Relaxed structures: Fm-3m PbS(100) on Ibam SiS2(010)

9 cells of PbS(100) on 5 of SiS2(010), with [01-1] along [10-2]; the film is strained by −1.1% and −2.0% in the plane and +0.7% along its normal. The learned potential PET-MAD placed the film on the substrate, for up to three pairs of terminations. DFT then relaxed up to 6 Å on each side of the interface, with the rest of the substrate held and the rest of the film rigid, and the same atoms of each slab alone.

The strained slab of Fm-3m PbS(100) alone (72 Pb and 72 S atoms), relaxed in r2SCAN+rVV10:
144
Lattice="-11.0491 5.5796 0 -5.5245 -11.1591 0 0 0 34.56" pbc="T T F"
Pb -5.432 -6.567 6.828
Pb -9.115 -4.707 6.828
Pb -12.798 -2.847 6.828
Pb -3.59 -2.847 6.828
Pb -7.273 -0.987 6.828
Pb -10.957 0.872 6.828
Pb -1.749 0.872 6.828
Pb -5.432 2.732 6.828
Pb -9.115 4.592 6.828
S -8.189 -7.507 6.898
S -11.872 -5.647 6.898
S -15.555 -3.787 6.898
S -6.348 -3.787 6.898
S -10.031 -1.928 6.898
S -13.714 -0.068 6.898
S -4.506 -0.068 6.898
S -8.189 1.792 6.898
S -11.872 3.652 6.898
S -5.422 -6.571 9.626
S -9.105 -4.711 9.626
S -12.788 -2.851 9.626
S -3.581 -2.851 9.626
S -7.264 -0.991 9.626
S -10.947 0.869 9.626
S -1.739 0.869 9.626
S -5.422 2.729 9.626
S -9.105 4.589 9.626
Pb -8.188 -7.495 9.683
Pb -11.871 -5.635 9.683
Pb -15.554 -3.775 9.683
Pb -6.347 -3.775 9.683
Pb -10.03 -1.915 9.683
Pb -13.713 -0.055 9.683
Pb -4.505 -0.055 9.683
Pb -8.188 1.805 9.683
Pb -11.871 3.664 9.683
S -8.191 -7.495 12.793
Pb -5.429 -6.565 12.793
S -11.874 -5.635 12.793
Pb -9.112 -4.705 12.793
S -15.557 -3.775 12.793
S -6.35 -3.775 12.793
Pb -12.795 -2.845 12.793
Pb -3.588 -2.845 12.793
S -10.033 -1.915 12.793
Pb -7.271 -0.985 12.793
S -13.716 -0.055 12.793
S -4.508 -0.055 12.793
Pb -10.954 0.875 12.793
Pb -1.746 0.875 12.793
S -8.191 1.804 12.793
Pb -5.429 2.734 12.793
S -11.874 3.664 12.793
Pb -9.112 4.594 12.793
Pb -8.191 -7.495 15.785
S -5.429 -6.565 15.785
Pb -11.874 -5.635 15.785
S -9.112 -4.705 15.785
Pb -15.557 -3.775 15.785
Pb -6.35 -3.775 15.785
S -12.795 -2.845 15.785
S -3.588 -2.845 15.785
Pb -10.033 -1.915 15.785
S -7.271 -0.985 15.785
Pb -13.716 -0.055 15.785
Pb -4.508 -0.055 15.785
S -10.954 0.875 15.785
S -1.746 0.875 15.785
Pb -8.191 1.804 15.785
S -5.429 2.734 15.785
Pb -11.874 3.664 15.785
S -9.112 4.594 15.785
S -8.191 -7.495 18.776
Pb -5.429 -6.565 18.776
S -11.874 -5.635 18.776
Pb -9.112 -4.705 18.776
S -15.557 -3.775 18.776
S -6.35 -3.775 18.776
Pb -12.795 -2.845 18.776
Pb -3.588 -2.845 18.776
S -10.033 -1.915 18.776
Pb -7.271 -0.985 18.776
S -13.716 -0.055 18.776
S -4.508 -0.055 18.776
Pb -10.954 0.875 18.776
Pb -1.746 0.875 18.776
S -8.191 1.804 18.776
Pb -5.429 2.734 18.776
S -11.874 3.664 18.776
Pb -9.112 4.594 18.776
Pb -8.191 -7.495 21.768
S -5.429 -6.565 21.768
Pb -11.874 -5.635 21.768
S -9.112 -4.705 21.768
Pb -15.557 -3.775 21.768
Pb -6.35 -3.775 21.768
S -12.795 -2.845 21.768
S -3.588 -2.845 21.768
Pb -10.033 -1.915 21.768
S -7.271 -0.985 21.768
Pb -13.716 -0.055 21.768
Pb -4.508 -0.055 21.768
S -10.954 0.875 21.768
S -1.746 0.875 21.768
Pb -8.191 1.804 21.768
S -5.429 2.734 21.768
Pb -11.874 3.664 21.768
S -9.112 4.594 21.768
S -8.189 -7.5 24.933
Pb -5.43 -6.564 24.875
S -11.872 -5.64 24.933
Pb -9.113 -4.704 24.875
S -15.555 -3.78 24.933
S -6.348 -3.78 24.933
Pb -12.796 -2.845 24.875
Pb -3.589 -2.845 24.875
S -10.031 -1.92 24.933
Pb -7.272 -0.985 24.875
S -13.714 -0.061 24.933
S -4.506 -0.061 24.933
Pb -10.955 0.875 24.875
Pb -1.747 0.875 24.875
S -8.189 1.799 24.933
Pb -5.43 2.735 24.875
S -11.872 3.659 24.933
Pb -9.113 4.595 24.875
Pb -8.185 -7.497 27.732
S -5.418 -6.579 27.662
Pb -11.868 -5.637 27.732
S -9.101 -4.719 27.662
Pb -15.551 -3.777 27.732
Pb -6.344 -3.777 27.732
S -12.784 -2.859 27.662
S -3.577 -2.859 27.662
Pb -10.027 -1.918 27.732
S -7.26 -0.999 27.662
Pb -13.71 -0.058 27.732
Pb -4.502 -0.058 27.732
S -10.943 0.861 27.662
S -1.735 0.861 27.662
Pb -8.185 1.802 27.732
S -5.418 2.72 27.662
Pb -11.868 3.662 27.732
S -9.101 4.58 27.662
